Relaxed surfaces of AlAs (F-43m)

Miller indices refer to the conventional cell with roughly a = 5.7 Å. A slab's termination, or an adsorbate's site, needn't be the most stable one. Unless it was free, the lattice is the bulk crystal's, which may come from another functional.

A (100) slab (10 Al and 10 As atoms), relaxed in r2SCAN+rVV10:
20
Lattice="5.6653 0 0 0 5.6653 0 0 0 28.0833" pbc="T T F"
Al 0 0 8.32
As 1.616 1.617 8.268
As 4.05 4.048 8.268
Al 2.833 0 9.764
Al 0 2.833 9.768
As 4.258 1.405 11.21
As 1.408 4.26 11.21
Al 0 0 12.637
Al 2.833 2.833 12.613
As 1.416 1.425 14.042
As 4.249 4.24 14.042
Al 2.833 0 15.446
Al 0 2.833 15.471
As 4.24 1.405 16.874
As 1.425 4.26 16.874
Al 0 0 18.319
Al 2.833 2.833 18.315
Al 2.833 0 19.764
As 1.217 1.617 19.816
As 4.448 4.048 19.816

A (100) slab with As2 beyond the crystal's formula (8 Al and 10 As atoms), relaxed in r2SCAN+rVV10:
18
Lattice="5.6653 0 0 0 5.6653 0 0 0 25.2506" pbc="T T F"
As 3.706 0.859 6.976
As 2.004 4.838 7.191
Al 2.866 2.786 8.337
Al 5.625 0.028 8.365
As 1.341 1.513 9.796
As 4.327 4.15 9.796
Al 2.831 5.661 11.098
Al 0 2.83 11.32
As 4.249 1.336 12.625
As 1.416 4.322 12.625
Al 2.833 2.83 13.931
Al 0.002 5.661 14.152
As 1.492 1.513 15.455
As 4.171 4.15 15.454
Al 2.873 0.028 16.886
Al 5.632 2.786 16.914
As 0.828 4.838 18.059
As 4.792 0.859 18.275

A (100) slab with As2 beyond the crystal's formula (8 Al and 10 As atoms, net moment 2 μB), relaxed in r2SCAN+rVV10:
18
Lattice="5.6653 0 0 0 5.6653 0 0 0 25.2506" pbc="T T F"
As 3.744 0.888 6.866
As 2.023 4.848 7.243
Al 2.91 2.734 8.328
Al 5.579 0.063 8.353
As 1.35 1.499 9.789
As 4.321 4.156 9.792
Al 2.827 5.654 11.111
Al 0.004 2.827 11.308
As 4.249 1.341 12.625
As 1.416 4.31 12.625
Al 2.828 2.827 13.943
Al 0.005 5.654 14.139
As 1.482 1.499 15.462
As 4.177 4.156 15.458
Al 2.919 0.063 16.898
Al 5.588 2.734 16.922
As 0.81 4.848 18.007
As 4.754 0.888 18.385

A (100) slab with As4 beyond the crystal's formula (8 Al and 12 As atoms), relaxed in r2SCAN+rVV10:
20
Lattice="5.6653 0 0 0 5.6653 0 0 0 30.9159" pbc="T T F"
As 2.201 3.559 9.307
As 1.4 1.404 9.72
As 4.358 4.355 9.718
Al 2.877 0.097 11.182
Al 5.661 2.882 11.189
As 4.271 1.482 12.645
As 1.399 4.364 12.619
Al 2.824 2.932 14.017
Al 0.013 0.079 14.069
As 1.416 1.525 15.458
As 4.249 4.323 15.458
Al 2.82 0.079 16.847
Al 0.008 2.932 16.899
As 4.227 1.482 18.271
As 1.434 4.364 18.297
Al 5.621 0.097 19.734
Al 2.837 2.882 19.727
As 1.432 1.404 21.196
As 4.14 4.355 21.198
As 0.632 3.559 21.609

A (100) slab with As3 beyond the crystal's formula (3 Al and 6 As atoms), relaxed in r2SCAN+rVV10:
9
Lattice="4.006 0 0 0 4.006 0 0 0 28.0833" pbc="T T F"
As 1.78 2.226 8.304
As 1.78 0.223 9.78
Al 3.783 0.223 11.204
As 3.783 2.226 12.62
Al 1.78 2.226 14.042
As 1.78 0.223 15.463
Al 3.783 0.223 16.879
As 3.783 2.226 18.304
As 1.78 2.226 19.779

A (100) slab with Al2 beyond the crystal's formula (10 Al and 8 As atoms), relaxed in r2SCAN+rVV10:
18
Lattice="5.6653 0 0 0 5.6653 0 0 0 28.0833" pbc="T T F"
As 4.528 4.442 8.105
Al 0.527 0.435 8.803
Al 5.555 2.879 9.704
Al 2.968 5.465 9.712
As 4.208 1.361 11.187
As 1.447 4.105 11.187
Al 0.009 5.579 12.575
Al 2.83 2.735 12.679
As 1.416 1.289 14.042
As 4.249 4.194 14.042
Al 0.003 2.735 15.404
Al 2.824 5.579 15.508
As 4.29 1.361 16.896
As 1.386 4.105 16.896
Al 2.943 2.879 18.38
Al 5.53 5.465 18.372
Al 2.306 0.435 19.281
As 3.97 4.442 19.978
